Relaxed structures: amorphous SiO2/HfO2 with an oxide layer of 75% Cs and 25% Mo

Each slab has the added oxide between SiO2 below and HfO2 above. Learned potentials melted, quenched and relaxed it. DFT then relaxed only its middle, for up to 12 steps.

A slab (Cs6Hf24Mo2O105Si24), relaxed in r2SCAN:
161
Lattice="10.5 0 0 0 10.5 0 0 0 32" pbc="T T F"
O 4.485 0.013 5.487
O 4.401 7.62 5.549
O 4.502 2.638 6.033
O 2.312 8.982 6.127
Si 3.951 9.093 6.085
O 3.802 5.15 6.229
Si 5.057 1.201 6.484
O 6.688 1.162 6.649
Si 4.222 6.594 6.83
O 2.048 3.235 6.861
Si 3.596 3.694 6.877
O 0.42 6.954 7.264
Si 1.615 8.083 7.336
O 8.996 0.065 7.536
O 10.227 4.294 7.486
O 4.698 9.013 7.549
O 5.656 6.439 7.572
O 2.917 7.122 7.745
O 8.428 6.353 7.762
Si 7.608 0.792 7.965
O 4.47 0.941 8.001
Si 0.862 3.185 7.961
Si 9.959 5.845 8.003
O 0.477 1.61 8.144
O 0.916 9.347 8.137
Si 10.395 0.1 8.398
O 4.059 3.789 8.425
Si 6.963 6.134 8.464
Si 5.059 10.08 8.697
O 8.03 2.126 8.836
O 6.933 4.547 8.755
O 6.671 10.283 8.864
O 1.39 3.783 9.388
O 10.297 5.888 9.58
Si 7.264 3.261 9.697
O 6.772 7.14 9.734
Si 4.323 3.131 9.89
O 5.847 2.54 10.042
O 4.213 9.633 9.97
O 10.092 10.496 9.983
Si 0.904 4.995 10.363
O 3.318 1.954 10.457
O 2.108 5.941 10.849
O 8.184 3.593 10.998
O 4.32 4.336 10.955
O 8.28 8.912 10.954
Si 7.059 7.886 11.144
Si 9.684 9.615 11.26
Si 4.296 9.241 11.528
O 0.173 4.369 11.64
O 0.279 8.504 11.704
O 5.847 8.819 11.763
O 3.395 7.971 11.938
Si 3.017 1.523 12.013
Si 9.255 3.863 12.211
Si 2.672 6.542 12.246
O 7.36 6.738 12.198
O 3.846 0.107 12.326
O 1.449 1.271 12.364
O 9.548 0.092 12.545
Si 4.441 4.161 12.585
O 3.571 2.748 12.922
O 9.623 2.523 13.03
O 3.595 5.498 13.058
Si 0.051 1.2 13.217
Si 0.33 7.94 13.244
O 5.828 4.073 13.269
O 8.721 4.86 13.334
O 1.448 6.783 13.268
Si 8.1 6.352 13.595
Cs 6.688 1.577 13.675
O 9.413 7.36 13.694
O 0.799 9.102 14.254
O 0.24 0.998 14.803
O 7.279 6.516 14.902
Cs 5.811 8.942 15.437
Cs 5.029 5.393 15.9
Mo 0.571 9.847 16.015
O 5.384 2.537 16.488
O 1.46 8.449 16.697
O 9.471 9.706 16.735
Cs 9.418 6.303 16.908
O 1.544 0.425 17.029
Cs 9.133 2.399 17.09
Cs 2.394 3.228 17.093
O 4.235 0.284 17.506
O 6.927 0.383 17.476
O 7.093 7.91 17.774
O 4.224 8.088 17.79
Mo 5.553 1.516 17.886
Hf 2.832 9.379 18.17
Hf 8.143 9.439 18.672
O 5.181 5.417 18.93
O 6.652 2.664 18.97
O 0.806 5.59 19.109
Hf 5.651 7.403 19.059
O 4.344 2.078 19.315
O 9.459 8.055 19.364
O 8.634 0.701 19.532
O 1.059 2.128 19.541
O 1.969 8.197 19.572
O 8.985 4.197 19.742
O 3.022 10.389 19.945
O 2.877 3.86 19.993
O 6.689 9.219 20.005
Hf 4.877 3.965 20.231
Hf 0.668 3.965 20.287
Hf 0.448 7.194 20.259
Hf 8.064 2.332 20.511
Hf 2.67 1.758 20.686
O 6.786 6.562 20.687
O 4.428 7.927 20.651
Hf 8.219 5.368 21.224
O 6.88 3.95 21.441
Hf 2.883 8.991 21.483
O 0.015 5.482 21.581
O 9.664 2.654 21.685
O 6.793 1.383 21.756
O 4.274 5.056 21.892
Hf 7.179 9.885 21.883
O 1.642 3.282 22.016
O 1.032 8.175 22.025
O 9.053 9.704 22.128
O 4.233 2.443 22.164
Hf 5.246 6.792 22.179
O 1.609 0.617 22.282
O 3.991 10.194 22.63
O 8.918 6.824 22.655
O 6.514 8.273 22.861
O 3.595 7.567 23.034
Hf 0.369 2.107 23.218
Hf 3.144 3.892 23.352
Hf 5.755 2.012 23.563
Hf 10.376 9.132 23.597
Hf 0.003 5.692 23.696
O 6.332 5.893 23.685
O 6.567 0.06 23.804
O 2.022 5.431 23.949
Hf 2.926 0.34 24.184
O 10.116 3.764 24.23
O 10.074 0.597 24.327
Hf 7.788 7.383 24.265
O 2.174 2.268 24.356
O 7.596 2.471 24.522
O 4.808 3.892 24.458
O 1.64 9.395 24.488
O 0.554 7.306 24.735
Hf 2.645 7.464 24.739
O 8.73 9.062 24.883
O 4.642 1.082 25.008
O 8.852 5.805 24.972
Hf 8.364 0.721 25.442
O 3.762 9.196 25.44
Hf 5.682 9.647 25.421
Hf 5.449 5.605 25.481
O 6.247 7.675 25.592
Hf 8.488 3.848 25.657
O 3.695 6.336 25.983
O 6.834 4.606 26.455
O 6.922 0.028 26.612
O 9.086 2.192 26.561

A slab (Cs6Hf24Mo2O105Si24), relaxed in r2SCAN:
161
Lattice="10.5 0 0 0 10.5 0 0 0 31" pbc="T T F"
O 0.985 2.749 5.423
O 1.237 5.369 5.549
O 4.037 5.784 5.62
O 2.121 0.061 5.797
O 10.129 0.573 5.797
O 2.299 7.861 5.774
O 9.185 4.072 6.005
Si 1.067 1.28 6.132
Si 0.334 4.105 6.12
O 6.572 4.59 6.108
Si 2.515 6.272 6.097
O 8.583 8.67 6.102
O 7.373 2.01 6.185
O 6.233 7.219 6.168
Si 5.492 5.781 6.434
Si 7.741 3.559 6.636
O 6.373 9.893 6.641
Si 1.964 9.177 6.672
Si 9.562 9.841 6.71
Si 7.108 8.425 6.801
Si 7.122 0.737 7.2
O 0.416 9.106 7.222
O 8.574 0.166 7.727
O 1.441 1.63 7.701
O 0.587 4.054 7.721
O 2.531 6.176 7.715
O 5.068 5.57 7.995
O 2.905 9.26 7.998
O 7.752 3.458 8.292
O 3.155 3.699 8.265
Si 1.657 3.068 8.437
O 7.347 8.009 8.36
O 6.284 1.317 8.456
Si 3.575 5.255 8.549
Si 7.369 2.336 9.362
Si 2.398 8.649 9.542
O 1.391 7.497 9.734
Si 7.493 7.353 9.805
O 8.892 2.041 9.948
O 1.11 2.862 9.949
O 8.187 5.89 9.987
O 3.746 5.63 10.119
O 3.924 8.337 10.123
O 6.073 7.068 10.485
O 6.458 2.781 10.587
O 8.375 8.451 10.599
Cs 3.964 1.356 10.658
Si 10.137 2.785 10.709
Si 4.502 6.97 10.724
O 1.955 9.86 10.688
O 9.855 4.338 11.135
Si 8.584 5.314 11.462
O 10.416 1.948 12.025
Si 9.019 8.282 12.066
Si 6.657 2.966 12.233
O 0.059 8.682 12.227
Si 1.468 9.454 12.189
O 7.564 4.356 12.29
O 4.334 6.839 12.331
O 8.923 6.651 12.374
O 7.539 1.607 12.641
Cs 1.703 5.255 12.805
O 5.269 3.002 12.936
O 8.189 9.384 12.948
O 2.511 8.5 13.001
O 1.405 0.255 13.173
Si 0.353 1.483 13.517
Si 3.956 7.938 13.457
Si 8.052 0.388 13.58
O 5.044 9.16 13.572
O 9.482 0.844 14.191
O 1.009 2.582 14.417
O 6.892 0.167 14.738
O 3.87 7.177 14.871
Si 5.971 9.337 14.927
Cs 3.81 2.07 15.055
O 6.749 7.923 15.235
O 9.174 6.604 15.374
O 8.9 9.281 16.203
O 5 9.378 16.231
Cs 9.925 3.923 16.502
Hf 5.047 7.261 16.512
Mo 8.465 7.656 16.528
O 2.283 4.621 16.619
O 4.911 5.18 16.729
Cs 1.486 9.123 16.72
O 6.862 7.092 17.638
Mo 3.489 4.803 17.806
Cs 6.872 1.358 17.852
O 3.619 7.076 17.895
O 9.641 7.351 17.912
O 3.876 3.112 18.325
O 2.319 5.337 19.294
O 9.067 0.253 19.41
O 4.617 0.467 19.422
O 8.902 3.013 19.365
O 1.536 0.372 19.543
O 1.421 2.935 19.513
O 5.01 5.49 19.529
O 8.5 5.654 19.638
Hf 6.736 6.736 19.699
O 1.45 7.911 19.698
Hf 3.106 1.697 19.81
Hf 10.314 1.778 19.977
Hf 3.363 7.086 19.989
Hf 9.991 7.164 19.961
O 5.284 8.133 20.043
O 8.094 8.15 20.162
O 6.711 3.238 21.03
Hf 8.519 4.15 20.983
O 3.421 3.22 21.139
Hf 1.583 4.34 21.067
Hf 1.477 9.547 21.115
Hf 4.906 9.87 21.051
Hf 8.587 9.864 21.076
Hf 5.131 4.341 21.214
O 0.02 5.762 21.34
O 3.241 8.599 21.353
O 10.211 8.559 21.393
O 6.749 0.133 21.514
O 10.321 3.21 21.488
O 3.207 0.595 21.587
O 10.317 0.553 21.634
O 3.249 5.793 21.603
O 6.689 5.824 21.573
O 1.523 4.607 23.238
O 5.032 4.612 23.233
O 8.53 4.611 23.24
O 1.525 9.855 23.236
O 5.034 9.858 23.233
O 8.535 9.858 23.229
O 1.528 1.879 23.436
O 5.03 1.883 23.426
O 8.529 1.885 23.427
O 1.538 7.132 23.432
O 5.037 7.135 23.424
O 8.54 7.133 23.432
Hf 3.28 0.767 23.721
Hf 6.782 0.767 23.715
Hf 10.276 0.765 23.719
Hf 3.287 6.018 23.719
Hf 6.786 6.018 23.72
Hf 10.287 6.015 23.726
Hf 1.528 3.35 24.821
Hf 5.031 3.352 24.815
Hf 8.529 3.351 24.821
Hf 1.538 8.601 24.821
Hf 5.039 8.6 24.816
Hf 8.54 8.603 24.817
O 3.283 2.202 25.246
O 6.778 2.201 25.244
O 10.275 2.198 25.248
O 3.279 4.642 25.187
O 6.777 4.644 25.193
O 10.28 4.64 25.198
O 3.293 7.45 25.247
O 6.786 7.451 25.245
O 3.283 9.892 25.189
O 6.791 9.892 25.184
O 10.281 9.889 25.19
O 10.291 7.448 25.253

A slab (Cs6Hf24Mo2O105Si24), relaxed in r2SCAN:
161
Lattice="10.5 0 0 0 10.5 0 0 0 31" pbc="T T F"
O 5.09 1.649 5.489
O 2.459 2.173 5.504
O 3.092 10.142 5.471
O 7.808 2.2 5.754
O 2.63 7.328 5.778
Si 3.602 1.123 5.974
O 6.095 4.151 6.015
O 10.441 2.784 6.069
O 9.418 0.23 6.232
Si 6.279 2.517 6.205
O 2.141 4.635 6.162
O 0.182 6.115 6.224
Si 3.26 8.761 6.322
Si 1.507 3.139 6.401
Si 9.194 1.832 6.53
O 4.846 8.746 6.545
Si 1.749 6.162 6.554
O 8.343 5.433 6.661
O 9.32 8.074 6.788
Si 6.777 5.261 7.006
O 6.265 6.781 6.961
O 7.219 9.412 7.084
Si 9.443 6.507 7.16
Si 8.832 9.543 7.185
Si 6.088 8.315 7.451
O 3.617 1.126 7.605
O 6.202 2.205 7.804
O 2.619 8.9 7.799
O 1.699 2.822 7.996
O 8.988 1.961 8.155
O 1.749 6.509 8.162
O 6.53 4.688 8.505
Si 3.077 2.262 8.632
O 4.138 3.494 8.732
O 9.324 9.931 8.683
O 9.465 6.393 8.792
Si 5.746 3.326 8.882
Si 2.61 7.685 8.874
O 5.972 8.357 9.084
O 3.969 6.852 9.187
Si 8.883 0.871 9.372
O 7.363 0.621 9.907
O 3.083 1.429 10.05
O 1.776 8.039 10.144
Si 4.865 7.918 10.161
Si 9.104 6.676 10.303
O 6.185 2.888 10.382
O 7.526 6.826 10.51
O 9.679 1.578 10.615
O 4.041 9.297 10.612
O 9.714 8.078 10.745
Si 6.622 1.463 11.084
Si 3.726 0.363 11.151
O 9.646 5.485 11.245
Cs 2.176 4.851 11.295
Si 0.697 8.348 11.289
O 5.273 7.05 11.483
O 0.708 9.92 11.54
O 5.226 0.826 11.592
Si 6.847 6.834 11.974
Si 9.326 1.93 12.193
O 7.712 1.546 12.296
O 2.765 0.471 12.466
O 1.105 7.453 12.514
O 9.312 3.467 12.682
Si 9.049 5.067 12.733
O 7.417 5.47 12.681
Si 1.187 0.069 12.943
O 7.123 8.122 12.889
O 10.484 1.215 13.107
O 1.703 3.438 13.828
O 9.785 5.863 13.898
O 1.291 9.604 14.214
Cs 4.168 8.497 14.341
O 2.261 6.227 14.425
Si 7.632 8.51 14.429
O 9.228 8.63 14.441
Hf 0.402 7.537 14.464
Mo 2.351 4.532 15.011
O 6.775 9.629 15.109
O 4.01 4.1 15.199
O 7.313 7.023 15.199
O 8.208 4.127 15.687
Cs 5.78 1.993 16.34
Mo 7.546 5.592 16.301
O 0.582 7.166 16.39
Cs 10.436 1.917 16.512
O 1.345 4.395 16.527
O 5.929 5.177 16.832
O 8.43 6.116 17.743
Cs 8.425 9.284 17.844
Hf 1.195 5.998 17.938
O 3.095 6.416 17.871
O 3.883 3.503 18.151
Hf 4.636 5.345 18.521
Cs 2.703 9.281 18.546
O 5.931 6.87 19.241
O 0.416 7.28 19.246
O 6.663 1.133 19.388
O 1.773 1.334 19.392
O 1.253 4.41 19.36
O 9.499 1.001 19.466
O 9.079 4.147 19.494
O 6.472 4.229 19.516
Hf 2.766 3.024 19.729
Hf 7.866 5.826 19.837
Hf 8.177 2.409 20.017
O 8.171 7.827 20.309
O 3.897 4.924 20.364
O 4.797 9.413 20.453
Hf 0.419 1.023 20.891
O 4.339 2.312 20.883
Hf 5.628 0.658 20.988
Hf 6.173 8.014 20.99
Hf 0.115 4.369 21.106
Hf 10.404 7.608 21.133
Hf 5.437 4.062 21.242
O 9.253 5.861 21.347
O 0.762 9.543 21.267
O 9.565 2.554 21.471
O 1.591 2.764 21.546
O 6.845 2.525 21.623
O 6.567 5.956 21.578
O 1.259 6.134 21.615
O 6.984 9.743 21.673
O 0.326 0.845 23.236
O 5.575 0.84 23.248
O 0.321 4.341 23.236
O 5.571 4.335 23.25
O 0.323 7.843 23.238
O 5.572 7.831 23.249
O 2.855 0.84 23.432
O 8.103 0.838 23.441
O 2.851 4.344 23.434
O 8.098 4.335 23.45
O 2.853 7.842 23.434
O 8.101 7.837 23.445
Hf 1.737 2.591 23.715
Hf 6.987 2.585 23.736
Hf 1.736 6.092 23.718
Hf 6.986 6.086 23.736
Hf 1.738 9.592 23.718
Hf 6.99 9.587 23.732
Hf 4.321 0.838 24.828
Hf 9.579 0.839 24.827
Hf 4.32 4.339 24.83
Hf 9.578 4.336 24.828
Hf 4.32 7.838 24.83
Hf 9.576 7.838 24.828
O 0.374 2.591 25.194
O 3.174 2.591 25.245
O 5.616 2.585 25.208
O 0.372 6.089 25.194
O 3.174 6.093 25.249
O 5.617 6.084 25.209
O 0.372 9.594 25.193
O 5.616 9.588 25.199
O 8.431 2.585 25.261
O 8.432 6.089 25.258
O 3.173 9.59 25.252
O 8.43 9.59 25.258

A slab (Cs6Hf24Mo2O105Si24), relaxed in r2SCAN:
161
Lattice="10.5 0 0 0 10.5 0 0 0 31" pbc="T T F"
O 4.387 8.602 5.461
O 2.157 7.042 5.601
O 7.006 9.18 5.626
O 1.742 9.541 5.679
O 4.971 0.527 5.871
O 9.665 8.575 5.889
Si 2.89 8.423 6.037
Si 5.517 9.542 6.178
O 5.868 2.868 6.316
O 2.182 4.626 6.341
O 10.315 5.756 6.281
O 10.125 0.453 6.409
O 7.888 6.806 6.385
O 8.047 4.34 6.485
Si 8.16 8.385 6.46
Si 0.329 9.527 6.499
O 3.144 2.26 6.624
Si 1.388 6 6.578
Si 4.702 1.822 6.782
O 0.4 2.81 6.799
Si 8.85 5.644 6.949
Si 1.938 3.24 7.104
Si 7.188 3.207 7.207
Si 9.874 1.693 7.381
O 8.286 2.009 7.363
O 3.113 8.473 7.654
O 5.635 9.435 7.791
O 0.643 9.047 8.037
O 1.496 6.551 8.11
O 8.072 8.752 8.054
O 4.987 1.571 8.375
Cs 4.833 6.161 8.384
O 8.966 5.626 8.573
Si 1.843 8.073 8.578
O 1.97 3.516 8.688
O 6.578 3.609 8.677
O 10.328 1.296 8.865
Si 6.776 9.222 8.918
Si 5.489 2.67 9.444
O 7.212 0.117 9.592
O 4.201 3.526 9.85
O 3.001 8.269 9.854
O 0.625 7.827 10.02
Si 2.66 3.013 10.053
O 6.219 8.258 10.084
O 2.204 1.456 10.158
Si 9.221 5.29 10.18
Si 0.574 1.187 10.308
O 8.602 3.826 10.587
O 0.281 5.25 10.64
O 5.967 2.045 10.827
Si 6.934 0.764 11.044
O 8.418 6.378 11.048
O 0.274 10.287 10.987
O 0.056 2.326 11.316
Si 0.4 8.71 11.307
O 2.27 3.755 11.403
O 2.731 6.227 11.43
Si 2.956 7.835 11.398
O 8.266 1.333 11.667
Si 1.526 5.168 11.655
Si 5.93 8.58 11.685
Si 9.07 2.799 11.811
O 6.131 10.182 11.931
O 4.425 8.142 12.043
O 9.62 8.361 12.248
O 1.773 8.567 12.246
Si 8.515 7.147 12.514
O 7.012 7.839 12.571
Cs 6.149 4.581 13.131
O 1.13 5.172 13.22
O 8.885 3.249 13.288
O 8.753 6.336 13.815
Cs 9.568 0.488 14.26
O 1.282 2.28 14.377
Mo 1.75 3.947 14.549
O 3.478 3.947 14.673
O 5.432 6.82 14.772
Cs 0.187 7.411 15.581
O 3.181 8.251 15.61
O 1.087 4.563 16.023
Mo 4.817 7.848 15.976
Cs 3.189 0.794 16.058
O 5.734 9.479 16.145
Cs 8.654 4.157 16.673
O 8.475 0.575 17.142
O 7.987 7.986 17.45
O 0.656 0.9 17.646
O 4.945 7.048 17.575
Hf 7.033 9.728 17.646
Si 9.693 0.548 18.219
O 10.435 7.125 18.78
O 6.047 0.507 18.938
O 0.225 3.774 19.03
O 9.42 9.612 19.032
O 6.21 3.352 19.147
O 3.097 0.842 19.18
O 3.05 3.289 19.283
Hf 8.57 7.554 19.335
O 3.011 8.623 19.308
Hf 1.304 2.04 19.378
O 6.561 8.594 19.382
O 9.696 1.468 19.564
Hf 4.741 2.062 19.648
Hf 4.774 7.423 19.608
O 3.218 6.092 19.74
Hf 1.528 7.269 19.861
O 8.405 5.608 19.974
O 5.783 6.099 20.543
Hf 6.701 4.39 20.732
Hf 10.005 4.444 20.701
Hf 2.95 10.034 20.796
O 1.184 0.574 20.86
Hf 2.856 4.48 20.874
Hf 6.387 10.054 20.896
Hf 9.694 10.345 21.01
O 1.098 5.725 21.06
O 4.728 0.718 21.188
O 8.479 8.527 21.203
O 7.956 0.635 21.283
O 1.275 3.179 21.3
O 4.732 3.442 21.291
O 1.289 8.573 21.311
O 4.716 8.624 21.294
O 8.365 3.403 21.364
O 3.009 4.463 22.976
O 6.511 4.46 22.976
O 10.009 4.462 22.975
O 3.016 9.708 22.971
O 6.511 9.712 22.974
O 10.017 9.713 22.971
O 3.012 1.935 23.162
O 6.508 1.934 23.167
O 10.01 1.937 23.169
O 3.01 7.183 23.172
O 6.514 7.182 23.164
O 10.006 7.186 23.17
Hf 1.261 3.052 23.455
Hf 4.759 3.054 23.457
Hf 8.258 3.052 23.457
Hf 1.259 8.299 23.454
Hf 4.763 8.3 23.456
Hf 8.259 8.302 23.455
Hf 3.013 0.464 24.553
Hf 6.509 0.466 24.558
Hf 10.011 0.464 24.555
Hf 3.007 5.714 24.562
Hf 6.51 5.716 24.559
Hf 10.005 5.714 24.56
O 1.258 4.418 24.931
O 4.757 4.422 24.932
O 8.258 4.422 24.93
O 1.264 9.668 24.926
O 4.764 9.671 24.928
O 8.264 9.675 24.923
O 1.264 1.61 24.978
O 4.758 1.615 24.985
O 8.258 1.615 24.984
O 1.254 6.861 24.984
O 4.763 6.863 24.983
O 8.256 6.866 24.99

A slab (Cs6Hf24Mo2O105Si24), relaxed in r2SCAN:
161
Lattice="10.5 0 0 0 10.5 0 0 0 30" pbc="T T F"
O 1.002 2.716 5.008
O 2.278 7.878 5.03
O 2.104 0.169 5.071
O 9.487 4.816 5.126
O 1.642 5.239 5.137
O 3.65 2.209 5.274
O 10.461 9.365 5.333
Si 2.14 1.703 5.623
Si 0.465 4.179 5.551
Si 1.547 9.244 5.612
O 4.192 6.049 5.715
Si 2.596 6.413 5.735
O 9.032 7.354 5.716
O 7.857 9.764 5.679
O 6.905 5.936 5.774
O 5.622 3.816 5.872
O 6.033 1.217 6.045
Si 8.516 5.862 5.987
Si 9.152 8.893 6.144
Si 4.952 2.414 6.221
Si 5.515 5.344 6.388
Si 6.982 0.121 6.747
O 0.287 3.91 7.141
O 1.738 9.137 7.215
O 2.01 1.713 7.259
O 2.138 6.531 7.29
O 8.753 5.523 7.551
O 6.092 9.52 7.577
O 8.085 0.843 7.731
O 4.447 2.524 7.772
O 9.304 9.105 7.78
O 5.449 5.414 8.024
O 3.814 0.083 8.139
Si 2.284 7.912 8.112
Si 9.769 4.477 8.241
Si 3.244 1.565 8.301
O 3.886 8.082 8.361
Si 4.805 9.402 8.548
Si 8.944 10.376 8.755
O 8.904 3.352 9.013
O 0.127 5.306 9.31
O 1.424 7.846 9.447
O 10.273 0.347 9.596
Si 5.416 5.246 9.667
O 2.826 1.738 9.821
O 4.217 4.194 10.042
O 7.864 10.234 9.96
O 5.287 9.543 10.051
O 6.907 4.714 10.171
Si 8.145 3.677 10.428
O 5.053 6.572 10.549
Si 0.291 5.046 10.895
O 7.576 2.274 11.001
O 1.674 4.242 11.082
Si 1.338 7.808 11.062
Si 0.082 0.144 11.234
Si 7.768 0.69 11.307
Si 2.853 1.387 11.427
Si 3.284 4.179 11.396
O 9.351 4.359 11.356
O 0.445 9.085 11.492
O 0.477 6.514 11.588
O 2.844 7.79 11.565
Si 5.15 9.767 11.645
O 1.3 1.065 11.726
O 3.82 0.162 11.843
O 9.204 0.463 12.024
Si 4.193 6.982 11.998
O 6.503 0.083 12.114
O 3.417 2.733 12.115
O 3.75 5.407 12.31
O 5.234 8.293 12.312
Cs 7.817 7.727 13.34
O 3.915 7.245 13.886
O 6.021 5.404 14.444
Cs 1.056 4.071 14.486
O 10.411 1.636 14.944
Cs 5.814 2.474 15.211
Mo 4.641 6.22 15.215
O 2.795 2.476 15.77
O 3.369 5.171 15.926
O 8.279 1.608 16.548
O 5.234 7.243 16.498
Cs 2.702 9.257 16.614
Mo 10.01 1.679 16.654
Cs 8.18 6.75 17
O 0.233 3.363 17.096
O 0.238 0.103 17.231
Hf 2.896 3.429 17.385
O 4.76 3.018 17.635
Cs 5.789 0.061 17.984
O 2.065 2.266 18.839
O 6.909 8.256 18.906
O 4.081 8.453 18.885
O 9.801 1.77 19.02
O 1.598 5.241 18.996
O 4.23 5.347 19.003
O 6.808 5.349 19.038
O 9.503 8.629 19.008
O 6.971 2.211 19.069
O 9.561 5.388 19.065
O 1.479 8.723 19.161
Hf 0.199 3.633 19.384
Hf 5.648 3.708 19.365
Hf 0.096 10.336 19.373
Hf 5.362 7.033 19.453
Hf 0.201 7.022 19.624
O 3.904 0.156 20.434
Hf 2.985 8.841 20.548
Hf 8.1 1.802 20.604
O 4.036 3.399 20.614
Hf 2.901 5.277 20.623
Hf 7.952 8.74 20.565
Hf 2.829 1.768 20.702
Hf 8.1 5.319 20.672
O 9.154 10.48 20.736
O 9.234 3.569 20.781
O 1.383 0.174 20.946
O 6.762 0.007 20.99
O 1.441 3.581 21.046
O 4.005 7.03 20.984
O 9.238 7.06 20.97
O 6.723 3.683 21.122
O 1.498 6.942 21.081
O 6.681 7.014 21.095
O 7.839 1.809 22.746
O 7.842 5.316 22.748
O 2.592 1.813 22.758
O 2.596 5.311 22.765
O 2.593 8.806 22.758
O 7.841 8.808 22.753
O 0.068 1.812 22.948
O 5.313 1.802 22.946
O 0.067 8.81 22.946
O 0.069 5.308 22.952
O 5.318 5.305 22.955
O 5.316 8.802 22.952
Hf 1.184 0.059 23.238
Hf 6.43 0.054 23.235
Hf 1.186 3.56 23.246
Hf 6.429 3.554 23.23
Hf 1.187 7.059 23.243
Hf 6.435 7.055 23.24
Hf 3.848 1.801 24.343
Hf 9.095 1.809 24.332
Hf 3.851 5.302 24.348
Hf 9.096 5.308 24.335
Hf 3.848 8.801 24.343
Hf 9.099 8.809 24.335
O 2.557 0.058 24.709
O 7.804 0.065 24.704
O 2.557 3.554 24.721
O 7.804 3.561 24.697
O 2.556 7.061 24.72
O 7.806 7.06 24.714
O 4.999 0.051 24.768
O 10.245 0.059 24.761
O 5 3.548 24.765
O 10.244 3.557 24.767
O 5 7.051 24.77
O 10.246 7.061 24.761

A slab (Cs6Hf24Mo2O105Si24), relaxed in r2SCAN:
161
Lattice="10.5 0 0 0 10.5 0 0 0 31" pbc="T T F"
O 3.56 4.599 5.378
O 1.228 3.155 5.581
O 6.222 5.467 5.633
O 5.62 2.829 5.705
O 1.014 5.761 5.731
O 0.452 0.403 5.976
Si 5.069 4.354 6.025
Si 2.032 4.522 6.03
O 8.871 6.285 6.046
O 6.392 0.08 6.089
O 6.923 8.059 6.154
O 0.21 8.219 6.236
Si 7.275 6.494 6.387
Si 0.953 1.858 6.542
Si 10.4 6.647 6.532
Si 6.131 1.59 6.657
Si 10.399 9.663 6.909
Si 7.186 9.444 6.968
O 8.786 9.761 7.079
O 2.431 1.623 7.152
O 7.603 1.926 7.216
O 10.278 2.245 7.596
O 4.848 4.446 7.632
O 2.263 4.556 7.642
O 5.017 1.381 7.81
O 8.531 4.134 7.972
O 7.056 6.276 7.979
Si 8.781 2.547 8.104
O 0.083 6.417 8.143
Si 3.51 1.493 8.344
O 0.661 9.747 8.354
O 6.623 9.384 8.504
Si 3.548 4.322 8.601
Si 7.683 5.137 8.91
O 3.064 0.186 9.153
O 3.448 2.837 9.248
O 8.637 2.077 9.626
Si 1.562 10.269 9.601
Si 10.325 6.053 9.691
O 6.58 4.435 9.836
O 3.609 5.377 9.798
O 8.763 5.753 9.918
Si 6.574 9.368 10.122
O 0.654 4.756 10.239
O 0.831 1.051 10.278
O 7.071 0.294 10.747
O 0.081 7.264 10.73
O 7.449 8.097 10.662
O 5.064 9.079 10.674
O 1.816 9.183 10.76
Si 8.024 1.583 11.04
Si 3.805 5.297 11.409
Si 6.553 4.287 11.471
O 7.27 2.85 11.738
Si 0.381 1.358 11.814
O 4.983 4.287 11.845
Si 0.942 4.455 11.829
O 4.056 6.825 11.834
O 9.284 1.082 11.943
Si 4.657 8.302 12.046
O 2.502 4.724 12.149
O 7.137 5.692 12.081
Si 7.39 7.304 12.099
O 0.679 2.904 12.172
Si 10.361 7.135 12.348
Si 1.889 9.331 12.376
O 1.256 0.31 12.746
O 0.121 5.563 12.699
O 8.845 7.547 12.786
O 6.096 8.054 12.836
O 3.468 9.149 12.797
O 0.939 8.166 13.007
O 8.994 3.279 14.381
O 6.096 3.389 14.619
Mo 7.646 3.243 15.479
Cs 5.515 6.309 15.473
Cs 9.66 9.784 15.606
Cs 5.813 10.043 15.615
Cs 3.168 2.87 15.784
O 7.63 1.7 16.4
O 3.056 9.565 16.549
O 7.456 8.018 16.591
O 7.769 4.53 16.676
O 0.805 7.858 16.851
O 3.39 6.926 17.315
Mo 2.283 8.351 17.607
Cs 0.413 4.936 17.759
O 9.941 0.868 17.899
O 5.424 5.302 17.955
O 7.041 10.212 18.249
Hf 8.09 1.361 18.535
Hf 7.454 8.233 18.475
Cs 4.208 0.906 18.731
Hf 7.081 4.663 18.91
O 8.329 6.276 18.924
O 1.756 9.745 18.904
O 8.798 3.29 18.984
O 6.354 2.676 19.246
Hf 4.167 6.176 19.34
O 5.617 7.867 19.343
O 1.735 2.304 19.358
O 2.447 7.491 19.418
Hf 0.548 0.741 19.579
O 9.147 8.542 19.647
O 2.845 4.772 19.75
O 9.06 0.95 20.297
O 5.546 5.053 20.422
O 0.09 4.644 20.82
Hf 9.188 6.353 20.811
Hf 1.97 3.501 20.974
O 7.93 4.733 20.965
O 3.764 9.828 20.979
Hf 9.153 3.094 21.053
Hf 2.08 8.649 21.055
O 6.982 9.98 21.113
Hf 5.686 3.247 21.16
Hf 5.407 8.782 21.174
O 0.514 9.971 21.213
Hf 8.892 9.515 21.332
O 3.854 2.526 21.471
O 0.443 2.154 21.581
O 0.349 7.342 21.599
O 3.92 7.285 21.555
O 7.688 7.472 21.62
O 7.359 2.252 21.702
O 2.145 3.378 23.241
O 5.648 3.382 23.238
O 9.139 3.385 23.242
O 2.161 8.628 23.234
O 5.654 8.631 23.234
O 9.147 8.633 23.241
O 2.15 0.852 23.43
O 5.654 0.856 23.429
O 9.152 0.855 23.432
O 2.153 6.1 23.434
O 5.653 6.103 23.436
O 9.153 6.106 23.444
Hf 0.401 1.968 23.723
Hf 3.902 1.97 23.719
Hf 7.402 1.974 23.721
Hf 0.406 7.216 23.724
Hf 3.905 7.219 23.72
Hf 7.402 7.222 23.726
Hf 2.151 4.632 24.826
Hf 5.65 4.633 24.826
Hf 9.149 4.633 24.831
Hf 2.156 9.881 24.819
Hf 5.654 9.884 24.818
Hf 9.153 9.885 24.824
O 0.403 0.528 25.249
O 3.903 0.531 25.244
O 7.405 0.534 25.246
O 0.395 3.336 25.197
O 3.9 3.339 25.193
O 7.394 3.34 25.199
O 0.41 8.587 25.191
O 3.909 8.589 25.192
O 7.399 8.591 25.198
O 0.405 5.778 25.256
O 3.899 5.782 25.252
O 7.4 5.783 25.256
